Relaxed structures from a DFT study of Ti(HCl)(NH2) adsorbed on N/Ti-terminated TiN(100)

They can include metastable forms and reference structures, such as a clean host or a free molecule. Learned potentials proposed many of the starting structures, and made any amorphous part.

A slab (ClH3N49Ti49), relaxed in rev-vdW-DF2 with the first 48 atoms held:
102
Lattice="10.7848 0 0 -4.148 9.9552 0 0 0 25" pbc="T T F"
N 0.01 0 6
Ti 2.084 0.415 6
N 4.158 0.83 6
Ti 6.232 1.244 6
N 8.306 1.659 6
Ti -0.405 2.074 6
N 1.669 2.489 6
Ti 3.743 2.904 6
N 5.817 3.318 6
Ti 7.891 3.733 6
N -0.82 4.148 6
Ti 1.254 4.563 6
N 3.328 4.978 6
Ti 5.402 5.392 6
N 7.476 5.807 6
Ti -1.234 6.222 6
N 0.84 6.637 6
Ti 2.914 7.052 6
N 4.988 7.466 6
Ti 7.062 7.881 6
N -1.649 8.296 6
Ti 0.425 8.711 6
N 2.499 9.126 6
Ti 4.573 9.54 6
Ti 0.01 0 8.115
N 2.084 0.415 8.115
Ti 4.158 0.83 8.115
N 6.232 1.244 8.115
Ti 8.306 1.659 8.115
N -0.405 2.074 8.115
Ti 1.669 2.489 8.115
N 3.743 2.904 8.115
Ti 5.817 3.318 8.115
N 7.891 3.733 8.115
Ti -0.82 4.148 8.115
N 1.254 4.563 8.115
Ti 3.328 4.978 8.115
N 5.402 5.392 8.115
Ti 7.476 5.807 8.115
N -1.234 6.222 8.115
Ti 0.84 6.637 8.115
N 2.914 7.052 8.115
Ti 4.988 7.466 8.115
N 7.062 7.881 8.115
Ti -1.649 8.296 8.115
N 0.425 8.711 8.115
Ti 2.499 9.126 8.115
N 4.573 9.54 8.115
Ti 2.071 0.405 10.222
N 4.158 0.829 10.24
Ti 6.237 1.237 10.208
N 8.306 1.66 10.241
Ti -0.401 2.056 10.223
N 1.671 2.491 10.238
Ti 3.743 2.901 10.21
N 5.817 3.319 10.24
Ti 7.89 3.764 10.225
N -0.819 4.148 10.237
Ti 1.251 4.566 10.209
N 3.332 4.978 10.241
Ti 5.424 5.418 10.235
N 7.477 5.811 10.25
Ti -1.266 6.229 10.229
N 0.837 6.636 10.24
Ti 2.927 7.058 10.217
Ti 0.425 8.711 10.211
N 2.503 9.126 10.239
Ti 4.595 9.517 10.237
N 4.993 7.466 10.25
Ti 7.059 7.876 10.342
N -1.654 8.295 10.261
N -4.139 9.951 10.251
Ti 4.164 0.843 12.23
Ti 8.291 1.666 12.226
Ti 1.686 2.499 12.228
Ti 5.806 3.307 12.226
Ti -0.8 4.141 12.222
Ti 3.323 4.959 12.229
Ti 0.852 6.628 12.228
Ti 2.492 9.14 12.232
Ti 0.005 0.091 12.321
Ti 4.911 7.447 12.326
Ti -1.585 8.315 12.286
N 2.104 0.436 12.352
N 6.23 1.244 12.379
N -0.407 2.102 12.364
N 3.745 2.903 12.382
N 7.895 3.708 12.372
N 1.258 4.564 12.38
N 5.388 5.358 12.359
Ti 7.495 5.734 12.366
N -1.207 6.213 12.368
N 2.901 7.048 12.383
N 7.055 7.891 12.393
N 0.429 8.714 12.386
N 4.552 9.563 12.354
H 5.262 7.479 14.208
Ti 7.023 7.849 14.311
N 7.555 5.925 14.61
H -2.295 5.644 14.92
Cl 0.185 0.091 15.029
H 6.873 5.308 15.066

A slab (ClH3N49Ti49), relaxed in rev-vdW-DF2 with the first 48 atoms held:
102
Lattice="10.7848 0 0 -4.148 9.9552 0 0 0 25" pbc="T T F"
N 0.01 0 6
Ti 2.084 0.415 6
N 4.158 0.83 6
Ti 6.232 1.244 6
N 8.306 1.659 6
Ti -0.405 2.074 6
N 1.669 2.489 6
Ti 3.743 2.904 6
N 5.817 3.318 6
Ti 7.891 3.733 6
N -0.82 4.148 6
Ti 1.254 4.563 6
N 3.328 4.978 6
Ti 5.402 5.392 6
N 7.476 5.807 6
Ti -1.234 6.222 6
N 0.84 6.637 6
Ti 2.914 7.052 6
N 4.988 7.466 6
Ti 7.062 7.881 6
N -1.649 8.296 6
Ti 0.425 8.711 6
N 2.499 9.126 6
Ti 4.573 9.54 6
Ti 0.01 0 8.115
N 2.084 0.415 8.115
Ti 4.158 0.83 8.115
N 6.232 1.244 8.115
Ti 8.306 1.659 8.115
N -0.405 2.074 8.115
Ti 1.669 2.489 8.115
N 3.743 2.904 8.115
Ti 5.817 3.318 8.115
N 7.891 3.733 8.115
Ti -0.82 4.148 8.115
N 1.254 4.563 8.115
Ti 3.328 4.978 8.115
N 5.402 5.392 8.115
Ti 7.476 5.807 8.115
N -1.234 6.222 8.115
Ti 0.84 6.637 8.115
N 2.914 7.052 8.115
Ti 4.988 7.466 8.115
N 7.062 7.881 8.115
Ti -1.649 8.296 8.115
N 0.425 8.711 8.115
Ti 2.499 9.126 8.115
N 4.573 9.54 8.115
N 0.007 0 10.241
Ti 2.088 0.412 10.209
N 4.158 0.83 10.237
Ti 6.233 1.213 10.225
N 8.306 1.658 10.24
Ti -0.404 2.077 10.21
N 1.668 2.487 10.238
Ti 3.74 2.922 10.223
N 5.817 3.317 10.241
Ti 7.886 3.741 10.207
N -0.82 4.148 10.239
Ti 1.268 4.573 10.222
Ti 5.381 5.416 10.236
N 7.472 5.807 10.239
Ti -1.234 6.222 10.211
N 4.982 7.467 10.25
Ti 7.048 7.874 10.217
N -1.646 8.297 10.24
Ti 0.456 8.704 10.229
N 2.498 9.122 10.25
Ti 4.551 9.515 10.235
N 3.329 4.982 10.251
N 0.844 6.638 10.261
Ti 2.916 7.057 10.342
Ti 0.016 0.018 12.229
Ti 4.138 0.837 12.222
Ti 8.318 1.671 12.225
Ti 1.653 2.479 12.228
Ti 5.832 3.311 12.226
Ti -0.825 4.135 12.23
Ti 7.483 5.793 12.232
Ti -1.662 8.304 12.228
Ti 3.334 4.886 12.321
Ti 0.776 6.617 12.286
Ti 5.064 7.486 12.326
N 2.08 0.413 12.38
N 6.228 1.27 12.372
N -0.406 2.075 12.382
N 3.745 2.875 12.364
N 7.893 3.733 12.379
N 1.235 4.542 12.352
N 5.423 5.37 12.354
N -1.239 6.219 12.386
N 2.92 7.042 12.393
N 7.074 7.885 12.383
N 0.397 8.719 12.369
Ti 2.481 9.199 12.366
N 4.587 9.575 12.359
H 4.715 7.455 14.208
Ti 2.953 7.084 14.311
N 2.421 9.009 14.61
H 1.486 9.292 14.918
Cl 3.157 4.887 15.027
H 3.102 9.628 15.064

A slab (ClH3N49Ti49, net moment 0.6 μB), relaxed in rev-vdW-DF2 with the first 48 atoms held:
102
Lattice="10.7848 0 0 -4.148 9.9552 0 0 0 25" pbc="T T F"
N 0.01 0 6
Ti 2.084 0.415 6
N 4.158 0.83 6
Ti 6.232 1.244 6
N 8.306 1.659 6
Ti -0.405 2.074 6
N 1.669 2.489 6
Ti 3.743 2.904 6
N 5.817 3.318 6
Ti 7.891 3.733 6
N -0.82 4.148 6
Ti 1.254 4.563 6
N 3.328 4.978 6
Ti 5.402 5.392 6
N 7.476 5.807 6
Ti -1.234 6.222 6
N 0.84 6.637 6
Ti 2.914 7.052 6
N 4.988 7.466 6
Ti 7.062 7.881 6
N -1.649 8.296 6
Ti 0.425 8.711 6
N 2.499 9.126 6
Ti 4.573 9.54 6
Ti 0.01 0 8.115
N 2.084 0.415 8.115
Ti 4.158 0.83 8.115
N 6.232 1.244 8.115
Ti 8.306 1.659 8.115
N -0.405 2.074 8.115
Ti 1.669 2.489 8.115
N 3.743 2.904 8.115
Ti 5.817 3.318 8.115
N 7.891 3.733 8.115
Ti -0.82 4.148 8.115
N 1.254 4.563 8.115
Ti 3.328 4.978 8.115
N 5.402 5.392 8.115
Ti 7.476 5.807 8.115
N -1.234 6.222 8.115
Ti 0.84 6.637 8.115
N 2.914 7.052 8.115
Ti 4.988 7.466 8.115
N 7.062 7.881 8.115
Ti -1.649 8.296 8.115
N 0.425 8.711 8.115
Ti 2.499 9.126 8.115
N 4.573 9.54 8.115
Ti 2.083 0.416 10.209
N 4.157 0.828 10.238
Ti 6.23 1.25 10.219
N 8.305 1.664 10.243
Ti -0.409 2.077 10.21
N 1.666 2.487 10.237
Ti 3.748 2.913 10.221
Ti 7.872 3.758 10.235
N -0.823 4.148 10.239
Ti 1.261 4.563 10.214
N 3.333 4.98 10.248
N 7.474 5.807 10.25
Ti -1.258 6.214 10.222
N 0.838 6.637 10.24
Ti 2.94 7.046 10.232
N 4.988 7.466 10.245
Ti 7.047 7.854 10.236
N -1.65 8.296 10.239
Ti 0.431 8.71 10.209
N 2.498 9.125 10.241
Ti 4.571 9.528 10.219
N -4.138 9.953 10.242
N 5.816 3.32 10.258
Ti 5.405 5.401 10.319
Ti 0.024 0.017 12.232
Ti 4.142 0.82 12.229
Ti 8.317 1.659 12.232
Ti 1.663 2.471 12.229
Ti -0.805 4.135 12.225
Ti 0.832 6.649 12.227
Ti -1.648 8.311 12.227
Ti 2.48 9.131 12.235
Ti 5.815 3.24 12.294
Ti 3.245 4.945 12.284
Ti 4.972 7.562 12.307
N 2.082 0.414 12.383
N 6.227 1.24 12.392
N -0.406 2.074 12.382
N 3.727 2.877 12.364
N 7.903 3.716 12.373
N 1.242 4.556 12.387
N 5.382 5.401 12.38
Ti 7.557 5.816 12.361
N -1.214 6.228 12.374
N 2.891 7.064 12.373
N 7.076 7.91 12.373
N 0.422 8.711 12.38
N 4.569 9.559 12.395
Ti 5.35 5.554 14.269
N 7.34 5.721 14.58
H 7.913 4.952 14.938
H 7.646 6.592 15.031
Cl 3.289 5.122 15.397
H 3.215 5.594 16.801
